Relaxed structures from a DFT study of these cases:
- bis(2,4-dimethylpentadienyl)ruthenium adsorbed on amorphous Si3N4 with 4.3 NH2 and 4.3 NH per nm²
- the reaction N-H* + Ru(dmpd)2 → N-Ru(dmpd)* + Hdmpd (Ru(dmpd)2 = bis(2,4-dimethylpentadienyl)ruthenium) on amorphous Si3N4 with 4.3 NH2 and 4.3 NH per nm²

They can include metastable forms and reference structures, such as a clean host or a free molecule. Learned potentials proposed many of the starting structures, and made any amorphous part.

A slab (C14H50N46RuSi31), relaxed in r2SCAN+rVV10 with the first 39 atoms held:
142
Lattice="10.7284 0 0 0.5929 10.8538 0 0 0 32.5" pbc="T T F"
H 2.188 4.547 6
H 5.754 2.33 6.18
H 10.494 4.26 6.169
H 3.997 7.335 6.398
H 6.981 8.052 6.418
H 3.483 2.948 6.589
H 6.258 10.457 6.727
H 5.228 4.858 6.786
Si 1.007 4.578 6.898
H 1.956 8.568 7.009
H 10.335 1.802 7.178
N 3.734 6.919 7.282
Si 5.192 1.868 7.478
N 3.711 2.662 7.536
N 8.811 6.255 7.483
H 2.967 10.382 7.474
N 5.474 0.144 7.553
H 8.732 0.884 7.606
H 11.187 8.916 7.608
N 0.959 6.191 7.706
Si 7.428 7.49 7.714
N 8.138 0.096 7.828
Si 4.791 5.75 7.882
Si 2.231 7.385 7.867
N 10.335 8.554 8.019
N 1.193 3.546 8.276
Si 10.277 6.88 8.401
N 3.258 10.443 8.433
Si 10.619 2.415 8.501
N 6.178 6.616 8.522
Si 6.696 0.455 8.708
N 6.376 2.136 8.84
Si 2.89 3.427 8.774
Si 9.291 9.658 8.783
Si 8.696 4.95 8.914
N 7.897 8.588 8.904
N 9.094 3.269 8.985
N 3.942 4.813 9.137
N 2.371 7.853 9.543
Si 2.256 0.798 9.613
N 0.536 1.14 9.562
Si 3.472 9.264 9.641
Si 7.495 3.03 9.846
N 9.789 5.977 9.783
N 7.28 4.75 9.907
N 3.075 2.263 9.998
N 4.974 8.642 9.988
Si 6.623 8.933 10.007
Si 6.405 6.203 10.216
N 7.105 10.533 10.342
N 9.655 10.517 10.304
Si 3.922 5.075 10.826
N 3.397 10.568 10.816
Si 10.532 0.261 10.901
Si 2.002 7.067 11.113
N 6.937 7.641 11.143
N 4.996 6.273 11.228
N 2.309 5.333 11.299
Si 10.044 5.754 11.435
N 7.783 2.454 11.466
Si 8.438 10.291 11.487
Si 3.643 2.44 11.628
N 4.643 3.773 11.607
Si 4.786 7.949 11.626
N 0.96 9.673 11.625
N 10.507 4.11 11.765
N 0.41 7.037 11.75
N 3.081 8.014 12.137
N 4.72 1.248 12.245
N 10.472 1.355 12.268
Si 9.437 2.77 12.261
N 8.969 8.813 12.309
Si 4.326 10.701 12.287
Si 1.419 4.235 12.369
Si 10.643 8.547 12.416
Si 6.436 1.734 12.539
H 5.098 4.014 12.483
N 8.765 6.046 12.536
N 2.205 2.694 12.581
Si 7.894 7.494 12.561
N 5.223 9.285 12.693
N 7.272 0.268 12.862
Si 2.134 9.342 12.857
H 6.185 9.572 12.851
H 8.407 5.253 13.055
Si 1.253 1.386 13.268
N 2.907 10.818 13.341
H 7.624 0.005 13.769
N 6.253 2.79 13.859
N 9.075 3.234 13.901
N 0.854 8.757 13.876
N 1.243 4.842 13.99
H 0.83 5.768 14.034
N 6.974 7.424 13.989
H 7.016 3.367 14.184
H 6.158 7.971 14.209
H 9.838 3.797 14.27
H 8.918 2.463 14.541
H 5.455 2.742 14.469
H 2.085 4.862 14.555
H 0.97 8.08 14.616
H 3.672 7.258 14.677
H 4.166 5.488 14.777
H 7.298 6.882 14.773
N 0.809 1.642 14.906
H 0.627 2.591 15.198
H 1.421 1.181 15.564
C 3.688 7.813 15.604
H 3.119 8.738 15.554
H 3.852 4.017 15.8
C 4.176 5.056 15.771
H 5.966 9.703 16.268
H 0.882 5.44 16.413
C 4.855 7.9 16.425
C 5.216 5.398 16.682
H 1.883 3.372 16.856
H 6.783 3.957 16.927
C 5.584 6.765 16.876
C 5.262 9.243 16.969
H 4.402 9.908 17.04
C 1.316 5.933 17.277
Ru 3.432 6.47 17.293
C 5.925 4.344 17.489
H 0.721 6.757 17.642
H 6.367 6.96 17.605
H 5.261 3.501 17.682
C 1.962 3.574 17.924
H 5.75 9.178 17.944
C 2.002 5.057 18.175
H 2.842 3.058 18.314
H 1.076 3.145 18.403
H 6.291 4.729 18.442
H 1.573 8.024 18.628
C 2.647 7.946 18.705
H 3.145 8.908 18.791
C 2.851 5.524 19.214
C 3.262 6.877 19.417
H 3.407 4.762 19.756
H 4.983 8.007 20.017
C 4.421 7.131 20.343
H 5.101 6.28 20.397
H 4.055 7.34 21.353

A slab (C14H50N46RuSi31), relaxed in r2SCAN+rVV10 with the first 39 atoms held:
142
Lattice="10.7284 0 0 0.5929 10.8538 0 0 0 32.5" pbc="T T F"
H 2.188 4.547 6
H 5.754 2.33 6.18
H 10.494 4.26 6.169
H 3.997 7.335 6.398
H 6.981 8.052 6.418
H 3.483 2.948 6.589
H 6.258 10.457 6.727
H 5.228 4.858 6.786
Si 1.007 4.578 6.898
H 1.956 8.568 7.009
H 10.335 1.802 7.178
N 3.734 6.919 7.282
Si 5.192 1.868 7.478
N 3.711 2.662 7.536
N 8.811 6.255 7.483
H 2.967 10.382 7.474
N 5.474 0.144 7.553
H 8.732 0.884 7.606
H 11.187 8.916 7.608
N 0.959 6.191 7.706
Si 7.428 7.49 7.714
N 8.138 0.096 7.828
Si 4.791 5.75 7.882
Si 2.231 7.385 7.867
N 10.335 8.554 8.019
N 1.193 3.546 8.276
Si 10.277 6.88 8.401
N 3.258 10.443 8.433
Si 10.619 2.415 8.501
N 6.178 6.616 8.522
Si 6.696 0.455 8.708
N 6.376 2.136 8.84
Si 2.89 3.427 8.774
Si 9.291 9.658 8.783
Si 8.696 4.95 8.914
N 7.897 8.588 8.904
N 9.094 3.269 8.985
N 3.942 4.813 9.137
N 2.371 7.853 9.543
Si 2.268 0.797 9.617
N 0.548 1.14 9.552
Si 3.487 9.259 9.628
Si 7.497 3.028 9.839
N 9.791 5.973 9.785
N 7.276 4.742 9.897
N 3.069 2.27 10.013
N 4.981 8.62 9.993
Si 6.636 8.921 10.036
Si 6.421 6.199 10.218
N 7.103 10.534 10.341
N 9.651 10.541 10.3
Si 3.917 5.086 10.825
N 3.439 10.559 10.805
Si 10.532 0.278 10.885
Si 1.975 7.057 11.1
N 7.011 7.601 11.119
N 5.01 6.274 11.245
N 2.296 5.332 11.284
Si 10.032 5.751 11.441
N 7.789 2.451 11.455
Si 8.435 10.354 11.494
Si 3.64 2.448 11.646
N 4.627 3.786 11.61
Si 4.719 7.938 11.616
N 0.98 9.691 11.592
N 0.39 7.052 11.749
N 10.514 4.118 11.792
N 3.042 7.989 12.137
N 4.738 1.268 12.255
N 10.479 1.363 12.253
Si 9.433 2.777 12.269
N 8.985 8.873 12.314
Si 4.382 10.702 12.265
Si 1.426 4.248 12.399
Si 10.651 8.583 12.387
Si 6.448 1.769 12.542
H 5.108 4.017 12.473
N 8.731 6.044 12.518
Si 7.94 7.538 12.538
N 2.214 2.7 12.628
N 5.246 9.269 12.607
Si 2.153 9.365 12.827
N 7.382 0.38 12.894
Si 1.252 1.377 13.247
H 8.589 5.347 13.242
N 2.951 10.826 13.311
H 5.913 9.169 13.365
H 7.848 10.652 13.71
N 6.24 2.877 13.818
N 9.053 3.239 13.903
N 0.853 8.812 13.855
N 1.306 4.897 13.993
H 0.999 5.861 14.047
H 7.017 3.439 14.13
N 7.145 7.798 14.055
H 3.693 6.211 14.314
H 5.446 2.873 14.438
H 9.903 3.574 14.357
H 6.426 7.157 14.365
H 8.686 2.488 14.477
H 5.331 5.487 14.515
H 2.117 4.773 14.588
H 0.941 8.114 14.579
H 7.792 7.949 14.819
N 0.684 1.624 14.855
H 10.564 1.101 15.034
C 4.508 5.995 14.999
H 4.323 8.981 15.409
H 2.876 8.003 15.498
H 1.363 1.368 15.56
H 6.618 4.778 15.584
H 3.795 2.405 15.732
C 4.68 6.972 16.032
C 3.821 8.206 15.999
H 2.255 3.258 16.124
C 3.288 3.103 16.395
C 6.313 4.54 16.592
H 1.423 4.76 16.728
Ru 4.19 5.02 16.921
H 6.725 3.604 16.961
H 1.728 6.523 17.016
H 3.617 8.609 16.993
C 2.06 5.501 17.188
C 5.5 6.789 17.18
H 5.318 1.689 17.333
C 6.189 5.59 17.54
C 3.711 3.049 17.758
H 5.416 7.554 17.948
C 4.701 1.995 18.178
C 2.677 5.267 18.448
H 4.157 1.109 18.52
C 3.358 4.038 18.717
C 6.739 5.464 18.934
H 5.351 2.326 18.989
H 7.785 5.787 18.951
H 2.682 7.324 19.053
H 6.72 4.424 19.26
C 2.697 6.334 19.51
H 3.842 3.955 19.688
H 6.185 6.069 19.655
H 1.804 6.254 20.138
H 3.573 6.259 20.157

A slab (C14H50N46RuSi31), relaxed in r2SCAN+rVV10 with the first 39 atoms held:
142
Lattice="10.7284 0 0 0.5929 10.8538 0 0 0 32.5" pbc="T T F"
H 2.188 4.547 6
H 5.754 2.33 6.18
H 10.494 4.26 6.169
H 3.997 7.335 6.398
H 6.981 8.052 6.418
H 3.483 2.948 6.589
H 6.258 10.457 6.727
H 5.228 4.858 6.786
Si 1.007 4.578 6.898
H 1.956 8.568 7.009
H 10.335 1.802 7.178
N 3.734 6.919 7.282
Si 5.192 1.868 7.478
N 3.711 2.662 7.536
N 8.811 6.255 7.483
H 2.967 10.382 7.474
N 5.474 0.144 7.553
H 8.732 0.884 7.606
H 11.187 8.916 7.608
N 0.959 6.191 7.706
Si 7.428 7.49 7.714
N 8.138 0.096 7.828
Si 4.791 5.75 7.882
Si 2.231 7.385 7.867
N 10.335 8.554 8.019
N 1.193 3.546 8.276
Si 10.277 6.88 8.401
N 3.258 10.443 8.433
Si 10.619 2.415 8.501
N 6.178 6.616 8.522
Si 6.696 0.455 8.708
N 6.376 2.136 8.84
Si 2.89 3.427 8.774
Si 9.291 9.658 8.783
Si 8.696 4.95 8.914
N 7.897 8.588 8.904
N 9.094 3.269 8.985
N 3.942 4.813 9.137
N 2.371 7.853 9.543
Si 2.26 0.794 9.615
N 0.537 1.134 9.558
Si 3.487 9.26 9.626
Si 7.498 3.029 9.836
N 9.802 5.961 9.787
N 7.274 4.739 9.892
N 3.072 2.261 9.999
N 4.98 8.621 9.992
Si 6.638 8.917 10.039
Si 6.424 6.198 10.215
N 7.098 10.531 10.345
N 9.64 10.518 10.319
Si 3.915 5.098 10.824
N 3.428 10.557 10.804
Si 10.522 0.267 10.895
Si 1.961 7.069 11.102
N 7.04 7.587 11.095
N 5.013 6.283 11.246
N 2.289 5.348 11.269
Si 10.041 5.742 11.449
N 7.796 2.457 11.453
Si 8.419 10.345 11.516
Si 3.646 2.45 11.626
N 4.623 3.794 11.598
Si 4.699 7.942 11.608
N 0.962 9.682 11.611
N 10.533 4.114 11.826
N 11.107 7.057 11.763
N 3.034 7.994 12.14
N 4.74 1.275 12.247
N 10.48 1.354 12.264
Si 9.441 2.773 12.27
Si 4.381 10.706 12.255
Si 1.468 4.261 12.4
Si 10.634 8.579 12.426
N 8.954 8.867 12.384
Si 6.451 1.79 12.537
H 5.083 4.011 12.478
N 8.73 6.023 12.514
Si 7.92 7.506 12.54
N 2.218 2.691 12.589
N 5.264 9.276 12.573
Si 2.146 9.368 12.832
N 7.376 0.398 12.906
Si 1.265 1.39 13.233
H 8.589 5.323 13.234
N 2.948 10.828 13.309
H 5.801 9.126 13.418
H 7.795 10.674 13.717
N 6.224 2.942 13.782
N 9.031 3.198 13.911
N 0.863 8.816 13.878
N 1.598 4.963 13.967
N 7.026 7.624 14.031
H 7.01 3.491 14.1
H 1.218 5.888 14.109
H 6.393 6.86 14.239
H 8.604 2.436 14.427
H 9.882 3.443 14.409
H 5.513 2.812 14.484
H 0.975 8.14 14.62
H 4.711 0.582 14.811
N 0.765 1.769 14.845
H 1.406 4.354 14.75
H 7.613 7.785 14.84
H 10.656 1.265 15.114
H 3.791 2.106 15.216
H 5.517 9.715 15.342
H 1.483 1.551 15.531
C 5.545 10.763 15.621
H 3.85 8.279 15.833
H 2.387 10.083 15.993
C 3.705 2.346 16.267
H 8.399 10.126 16.444
H 2.898 3.045 16.468
C 5.905 0.251 16.617
C 3.929 8.141 16.913
H 7.101 9.089 17.033
C 2.637 10.313 17.024
C 4.832 2.491 17.138
C 7.513 10.098 17.09
C 5.877 1.533 17.244
H 3.233 7.341 17.185
H 4.939 7.803 17.152
Ru 3.901 0.518 17.434
H 5.333 4.5 17.644
C 3.545 9.4 17.645
H 1.825 10.76 17.579
H 6.609 1.709 18.029
C 4.849 3.638 18.114
H 7.838 10.284 18.116
H 3.834 3.94 18.373
C 4.227 9.696 18.857
H 1.676 0.931 19.033
H 5.393 3.402 19.03
C 2.727 1.136 19.177
H 4.984 8.979 19.166
C 3.635 0.1 19.54
H 2.921 2.104 19.632
H 6.168 10.583 20.434
C 4.676 0.324 20.604
H 4.957 1.377 20.647
H 4.273 0.056 21.586

A slab (C14H50N46RuSi31), relaxed in r2SCAN+rVV10 with the first 39 atoms held:
142
Lattice="10.7284 0 0 0.5929 10.8538 0 0 0 32.5" pbc="T T F"
H 2.188 4.547 6
H 5.754 2.33 6.18
H 10.494 4.26 6.169
H 3.997 7.335 6.398
H 6.981 8.052 6.418
H 3.483 2.948 6.589
H 6.258 10.457 6.727
H 5.228 4.858 6.786
Si 1.007 4.578 6.898
H 1.956 8.568 7.009
H 10.335 1.802 7.178
N 3.734 6.919 7.282
Si 5.192 1.868 7.478
N 3.711 2.662 7.536
N 8.811 6.255 7.483
H 2.967 10.382 7.474
N 5.474 0.144 7.553
H 8.732 0.884 7.606
H 11.187 8.916 7.608
N 0.959 6.191 7.706
Si 7.428 7.49 7.714
N 8.138 0.096 7.828
Si 4.791 5.75 7.882
Si 2.231 7.385 7.867
N 10.335 8.554 8.019
N 1.193 3.546 8.276
Si 10.277 6.88 8.401
N 3.258 10.443 8.433
Si 10.619 2.415 8.501
N 6.178 6.616 8.522
Si 6.696 0.455 8.708
N 6.376 2.136 8.84
Si 2.89 3.427 8.774
Si 9.291 9.658 8.783
Si 8.696 4.95 8.914
N 7.897 8.588 8.904
N 9.094 3.269 8.985
N 3.942 4.813 9.137
N 2.371 7.853 9.543
Si 2.256 0.798 9.61
N 0.537 1.143 9.564
Si 3.478 9.261 9.635
Si 7.492 3.03 9.847
N 9.784 5.977 9.793
N 7.28 4.748 9.905
N 3.071 2.265 9.998
N 4.983 8.633 9.973
Si 6.631 8.933 10.014
Si 6.417 6.205 10.223
N 7.105 10.535 10.335
N 9.651 10.527 10.302
Si 3.917 5.086 10.826
N 3.404 10.564 10.803
Si 10.525 0.271 10.9
Si 1.993 7.07 11.105
N 5.007 6.276 11.235
N 6.963 7.641 11.157
N 2.298 5.342 11.281
N 7.77 2.452 11.468
Si 10.034 5.758 11.455
Si 8.438 10.324 11.49
Si 3.635 2.446 11.627
N 4.629 3.783 11.61
Si 4.768 7.951 11.607
N 0.962 9.687 11.618
N 10.507 4.12 11.815
N 0.404 7.044 11.754
N 3.08 8.026 12.107
N 4.717 1.255 12.229
N 10.456 1.357 12.274
Si 9.418 2.781 12.277
N 8.985 8.852 12.33
Si 4.332 10.711 12.267
Si 1.445 4.261 12.399
Si 10.66 8.558 12.421
Si 6.423 1.742 12.539
H 5.059 4.023 12.497
N 2.203 2.693 12.587
N 8.737 6.061 12.552
Si 7.926 7.54 12.58
N 5.225 9.288 12.657
Si 2.157 9.358 12.828
H 6.184 9.567 12.833
N 7.283 0.302 12.864
Si 1.245 1.394 13.241
H 8.557 5.311 13.214
N 2.92 10.834 13.316
H 7.945 10.693 13.763
N 6.197 2.785 13.866
N 8.997 3.234 13.905
N 0.911 8.744 13.859
N 1.528 4.942 13.975
H 6.066 7.871 14.048
N 7.05 7.61 14.126
H 6.879 3.452 14.185
H 1.072 5.825 14.155
H 8.548 2.501 14.446
H 5.379 2.705 14.447
H 9.844 3.484 14.41
H 7.036 6.669 14.511
H 3.365 6.641 14.57
H 1.081 8.033 14.556
N 0.753 1.788 14.85
H 1.403 4.306 14.751
H 5.33 9.611 15.04
H 8.579 0.03 15.074
H 10.683 1.248 15.167
H 4.619 4.819 15.213
C 3.918 7.289 15.24
H 3.636 8.335 15.288
H 10.135 9.398 15.348
H 1.498 1.641 15.522
C 9.269 9.963 15.649
H 10.106 7.613 15.737
H 6.289 5.149 15.75
C 5.227 5.331 15.96
C 4.912 6.802 16
C 5.828 9.856 15.968
H 9.144 6.104 16.073
H 5.299 0.071 16.162
Ru 7.584 8.581 16.154
C 9.279 7.167 16.269
H 7.322 1.15 16.772
H 5.037 4.875 16.937
C 5.736 7.579 16.927
C 8.882 10.097 17.005
C 5.724 9.003 17.107
C 7.901 0.604 17.521
C 8.913 7.601 17.566
H 8.809 1.184 17.717
H 5.936 7.023 17.845
C 8.797 8.987 17.898
H 8.084 5.709 18.153
H 7.329 0.564 18.447
C 5.604 9.569 18.494
C 8.516 6.598 18.615
H 6.007 10.578 18.565
H 4.541 9.623 18.755
H 8.421 9.206 18.894
H 9.406 6.283 19.169
H 6.086 8.936 19.243
H 7.8 7.002 19.331

A slab (C14H50N46RuSi31), relaxed in r2SCAN+rVV10 with the first 39 atoms held:
142
Lattice="10.7284 0 0 0.5929 10.8538 0 0 0 32.5" pbc="T T F"
H 2.188 4.547 6
H 5.754 2.33 6.18
H 10.494 4.26 6.169
H 3.997 7.335 6.398
H 6.981 8.052 6.418
H 3.483 2.948 6.589
H 6.258 10.457 6.727
H 5.228 4.858 6.786
Si 1.007 4.578 6.898
H 1.956 8.568 7.009
H 10.335 1.802 7.178
N 3.734 6.919 7.282
Si 5.192 1.868 7.478
N 3.711 2.662 7.536
N 8.811 6.255 7.483
H 2.967 10.382 7.474
N 5.474 0.144 7.553
H 8.732 0.884 7.606
H 11.187 8.916 7.608
N 0.959 6.191 7.706
Si 7.428 7.49 7.714
N 8.138 0.096 7.828
Si 4.791 5.75 7.882
Si 2.231 7.385 7.867
N 10.335 8.554 8.019
N 1.193 3.546 8.276
Si 10.277 6.88 8.401
N 3.258 10.443 8.433
Si 10.619 2.415 8.501
N 6.178 6.616 8.522
Si 6.696 0.455 8.708
N 6.376 2.136 8.84
Si 2.89 3.427 8.774
Si 9.291 9.658 8.783
Si 8.696 4.95 8.914
N 7.897 8.588 8.904
N 9.094 3.269 8.985
N 3.942 4.813 9.137
N 2.371 7.853 9.543
Si 2.263 0.796 9.618
N 0.541 1.135 9.557
Si 3.487 9.26 9.629
Si 7.497 3.028 9.839
N 9.794 5.971 9.781
N 7.274 4.74 9.893
N 3.066 2.27 10.013
N 4.981 8.624 9.996
Si 6.64 8.918 10.039
Si 6.425 6.199 10.215
N 7.103 10.531 10.345
N 9.649 10.52 10.313
Si 3.917 5.093 10.824
N 3.434 10.56 10.806
Si 10.527 0.27 10.897
Si 1.968 7.062 11.101
N 7.033 7.59 11.101
N 5.013 6.279 11.249
N 2.296 5.336 11.281
Si 10.034 5.747 11.435
N 7.788 2.458 11.459
Si 8.43 10.337 11.508
Si 3.643 2.451 11.644
N 4.63 3.792 11.609
Si 4.708 7.943 11.611
N 0.969 9.688 11.619
N 10.518 4.11 11.772
N 11.111 7.053 11.751
N 3.039 7.989 12.137
N 4.741 1.272 12.251
N 10.483 1.367 12.259
Si 9.435 2.781 12.266
Si 4.386 10.703 12.262
Si 1.423 4.249 12.39
Si 10.645 8.574 12.423
N 8.969 8.862 12.366
Si 6.455 1.772 12.548
H 5.097 4.039 12.473
N 8.732 6.024 12.507
Si 7.927 7.51 12.538
N 2.22 2.707 12.629
N 5.269 9.274 12.584
Si 2.152 9.363 12.842
N 7.389 0.385 12.897
Si 1.259 1.379 13.248
H 8.598 5.323 13.229
N 2.958 10.827 13.316
H 5.777 9.119 13.449
H 7.863 10.669 13.722
N 6.236 2.83 13.872
N 9.054 3.26 13.893
N 0.872 8.793 13.877
N 1.262 4.928 13.969
H 0.999 5.906 13.982
N 7.06 7.657 14.034
H 6.914 3.532 14.126
H 6.374 6.946 14.26
H 5.357 2.898 14.356
H 9.896 3.596 14.358
H 8.626 2.549 14.474
H 2.027 4.797 14.616
H 3.653 7.245 14.647
H 0.996 8.119 14.621
H 4.065 5.456 14.684
H 7.664 7.768 14.84
N 0.73 1.639 14.867
H 10.54 1.258 15.051
H 1.371 1.259 15.552
C 3.716 7.784 15.582
H 3.187 8.734 15.56
H 3.724 3.969 15.671
C 4.088 4.996 15.666
H 0.776 5.625 16.336
H 6.077 9.556 16.28
C 4.894 7.796 16.388
C 5.15 5.272 16.574
H 1.479 3.46 16.654
H 6.67 3.774 16.768
C 5.578 6.617 16.799
C 5.361 9.101 16.973
H 4.531 9.799 17.078
C 1.262 6.029 17.218
Ru 3.421 6.401 17.236
C 5.825 4.169 17.343
H 5.135 3.339 17.507
H 6.378 6.757 17.523
H 0.757 6.884 17.64
C 1.724 3.593 17.709
H 5.854 8.982 17.94
H 2.612 3.004 17.951
C 1.886 5.049 18.049
H 0.886 3.184 18.282
H 6.202 4.509 18.308
C 2.765 7.845 18.743
H 1.698 8.012 18.697
H 3.339 8.758 18.88
C 2.785 5.385 19.099
C 3.304 6.688 19.376
H 3.286 4.551 19.584
H 5.121 7.636 20.014
H 5.092 5.887 20.304
C 4.488 6.795 20.3
H 4.148 6.98 21.324

A slab (C14H50N46RuSi31), relaxed in r2SCAN+rVV10 with the first 39 atoms held:
142
Lattice="10.7284 0 0 0.5929 10.8538 0 0 0 32.5" pbc="T T F"
H 2.188 4.547 6
H 5.754 2.33 6.18
H 10.494 4.26 6.169
H 3.997 7.335 6.398
H 6.981 8.052 6.418
H 3.483 2.948 6.589
H 6.258 10.457 6.727
H 5.228 4.858 6.786
Si 1.007 4.578 6.898
H 1.956 8.568 7.009
H 10.335 1.802 7.178
N 3.734 6.919 7.282
Si 5.192 1.868 7.478
N 3.711 2.662 7.536
N 8.811 6.255 7.483
H 2.967 10.382 7.474
N 5.474 0.144 7.553
H 8.732 0.884 7.606
H 11.187 8.916 7.608
N 0.959 6.191 7.706
Si 7.428 7.49 7.714
N 8.138 0.096 7.828
Si 4.791 5.75 7.882
Si 2.231 7.385 7.867
N 10.335 8.554 8.019
N 1.193 3.546 8.276
Si 10.277 6.88 8.401
N 3.258 10.443 8.433
Si 10.619 2.415 8.501
N 6.178 6.616 8.522
Si 6.696 0.455 8.708
N 6.376 2.136 8.84
Si 2.89 3.427 8.774
Si 9.291 9.658 8.783
Si 8.696 4.95 8.914
N 7.897 8.588 8.904
N 9.094 3.269 8.985
N 3.942 4.813 9.137
N 2.371 7.853 9.543
Si 2.262 0.795 9.616
N 0.539 1.139 9.561
Si 3.484 9.26 9.629
Si 7.496 3.029 9.838
N 9.803 5.959 9.787
N 7.274 4.74 9.892
N 3.079 2.26 9.996
N 4.979 8.625 9.999
Si 6.637 8.917 10.038
Si 6.423 6.199 10.216
N 7.098 10.53 10.345
N 9.639 10.524 10.315
Si 3.916 5.098 10.822
N 3.429 10.559 10.808
Si 10.521 0.268 10.893
Si 1.962 7.07 11.1
N 7.034 7.59 11.098
N 5.012 6.282 11.25
N 2.291 5.347 11.265
N 7.786 2.462 11.461
Si 10.04 5.743 11.45
Si 8.42 10.337 11.511
Si 3.652 2.447 11.621
N 4.63 3.793 11.598
Si 4.7 7.944 11.614
N 0.967 9.68 11.587
N 10.529 4.11 11.83
N 11.108 7.057 11.755
N 3.034 7.995 12.139
N 4.741 1.27 12.241
N 10.477 1.351 12.271
Si 9.433 2.773 12.275
Si 4.38 10.705 12.262
Si 1.468 4.261 12.391
Si 10.637 8.581 12.415
N 8.956 8.861 12.373
Si 6.449 1.775 12.544
H 5.077 4.03 12.476
N 8.73 6.024 12.513
Si 7.915 7.506 12.543
N 2.22 2.69 12.575
N 5.262 9.275 12.591
Si 2.141 9.373 12.823
N 7.383 0.389 12.9
Si 1.268 1.396 13.222
H 8.574 5.317 13.223
N 2.944 10.832 13.315
H 5.774 9.127 13.454
H 7.843 10.668 13.72
N 6.194 2.849 13.85
N 9.006 3.197 13.912
N 0.859 8.831 13.857
N 1.617 4.966 13.95
N 7.016 7.617 14.033
H 1.346 5.931 14.084
H 6.897 3.485 14.193
H 6.291 6.921 14.167
H 8.552 2.438 14.41
H 5.346 2.809 14.389
H 9.865 3.392 14.421
H 0.964 8.19 14.633
H 1.31 4.406 14.734
N 0.785 1.831 14.834
H 7.615 7.599 14.851
H 10.77 1.241 15.192
H 10.005 6.099 15.247
H 2.979 8.041 15.401
H 1.56 1.772 15.486
H 9.832 7.881 15.511
H 3.063 6.267 15.709
C 10.05 6.921 15.958
C 2.842 7.239 16.122
H 10.505 9.359 16.306
H 2.4 4.834 16.591
H 9.351 4.52 16.836
H 3.47 9.665 16.933
C 11.126 9.213 17.177
C 9.601 6.607 17.278
Ru 1.012 7.112 17.338
H 1.15 9.988 17.297
H 0.911 4.221 17.427
C 1.658 5.008 17.357
H 7.901 5.329 17.408
C 8.985 5.261 17.547
C 3.161 7.607 17.463
H 4.847 8.887 17.697
C 3.755 8.966 17.72
C 9.821 7.47 18.384
C 10.628 8.652 18.386
H 9.171 4.906 18.562
C 2.009 5.639 18.582
C 2.817 6.818 18.593
H 3.468 9.378 18.689
H 9.535 7.081 19.359
H 3.005 7.267 19.566
C 11.01 9.237 19.719
H 1.25 9.733 19.653
H 0.519 4.64 19.759
C 1.486 5.125 19.896
H 10.278 9.993 20.019
H 2.17 4.374 20.303
H 11.056 8.48 20.505
H 1.378 5.92 20.636

A slab (C7H38N46RuSi31), relaxed in r2SCAN+rVV10 with the first 39 atoms held:
123
Lattice="10.7284 0 0 0.5929 10.8538 0 0 0 32.5" pbc="T T F"
H 2.188 4.547 6
H 5.754 2.33 6.18
H 10.494 4.26 6.169
H 3.997 7.335 6.398
H 6.981 8.052 6.418
H 3.483 2.948 6.589
H 6.258 10.457 6.727
H 5.228 4.858 6.786
Si 1.007 4.578 6.898
H 1.956 8.568 7.009
H 10.335 1.802 7.178
N 3.734 6.919 7.282
Si 5.192 1.868 7.478
N 3.711 2.662 7.536
N 8.811 6.255 7.483
H 2.967 10.382 7.474
N 5.474 0.144 7.553
H 8.732 0.884 7.606
H 11.187 8.916 7.608
N 0.959 6.191 7.706
Si 7.428 7.49 7.714
N 8.138 0.096 7.828
Si 4.791 5.75 7.882
Si 2.231 7.385 7.867
N 10.335 8.554 8.019
N 1.193 3.546 8.276
Si 10.277 6.88 8.401
N 3.258 10.443 8.433
Si 10.619 2.415 8.501
N 6.178 6.616 8.522
Si 6.696 0.455 8.708
N 6.376 2.136 8.84
Si 2.89 3.427 8.774
Si 9.291 9.658 8.783
Si 8.696 4.95 8.914
N 7.897 8.588 8.904
N 9.094 3.269 8.985
N 3.942 4.813 9.137
N 2.371 7.853 9.543
Si 2.258 0.796 9.614
N 0.537 1.141 9.564
Si 3.477 9.261 9.634
Si 7.492 3.032 9.843
N 9.801 5.965 9.787
N 7.274 4.747 9.894
N 3.077 2.262 9.997
N 4.976 8.632 9.984
Si 6.628 8.928 10.018
Si 6.416 6.204 10.219
N 7.101 10.532 10.343
N 9.646 10.523 10.306
Si 3.916 5.089 10.821
N 3.41 10.562 10.809
Si 10.522 0.269 10.898
Si 1.984 7.072 11.106
N 6.968 7.628 11.133
N 5.004 6.275 11.24
N 2.297 5.345 11.273
Si 10.044 5.746 11.448
N 7.774 2.463 11.466
Si 8.432 10.313 11.498
Si 3.647 2.441 11.624
N 4.635 3.783 11.605
Si 4.754 7.948 11.615
N 0.957 9.683 11.615
N 10.528 4.113 11.828
N 0.4 7.046 11.764
N 3.062 8.014 12.127
N 4.73 1.254 12.238
N 10.463 1.357 12.272
Si 9.424 2.782 12.276
N 8.967 8.838 12.337
Si 4.346 10.705 12.274
Si 1.465 4.264 12.399
Si 10.642 8.563 12.421
Si 6.439 1.753 12.544
H 5.05 4.051 12.488
N 8.722 6.027 12.493
N 2.217 2.693 12.582
Si 7.906 7.503 12.564
N 5.203 9.272 12.672
Si 2.144 9.364 12.834
N 7.338 0.336 12.876
H 6.12 9.42 13.067
Si 1.252 1.402 13.226
H 8.554 5.316 13.198
N 2.918 10.839 13.318
H 8.006 10.719 13.765
N 6.212 2.765 13.907
N 8.995 3.227 13.903
N 0.871 8.794 13.875
N 1.605 4.972 13.962
H 6.814 3.543 14.125
H 1.261 5.915 14.079
H 6.032 7.432 14.06
N 7.044 7.557 14.051
H 5.301 2.818 14.334
H 8.47 2.526 14.415
H 9.848 3.396 14.43
H 1.014 8.083 14.578
H 1.348 4.391 14.748
N 0.762 1.834 14.833
H 10.71 1.281 15.168
H 9.624 5.821 15.273
H 1.517 1.727 15.5
C 9.517 6.694 15.915
H 10.357 7.378 15.856
Ru 7.703 7.669 15.854
H 8.45 10.307 15.923
H 9.884 9.21 15.989
C 8.841 9.345 16.26
H 8.308 4.441 16.736
C 8.855 6.466 17.172
C 8.288 8.91 17.518
C 8.502 5.071 17.607
H 6.827 10.48 17.618
C 8.407 7.566 17.956
H 9.339 4.621 18.15
H 7.625 5.05 18.256
C 7.384 9.829 18.295
H 7.807 7.305 18.824
H 6.672 9.283 18.915
H 7.975 10.479 18.948
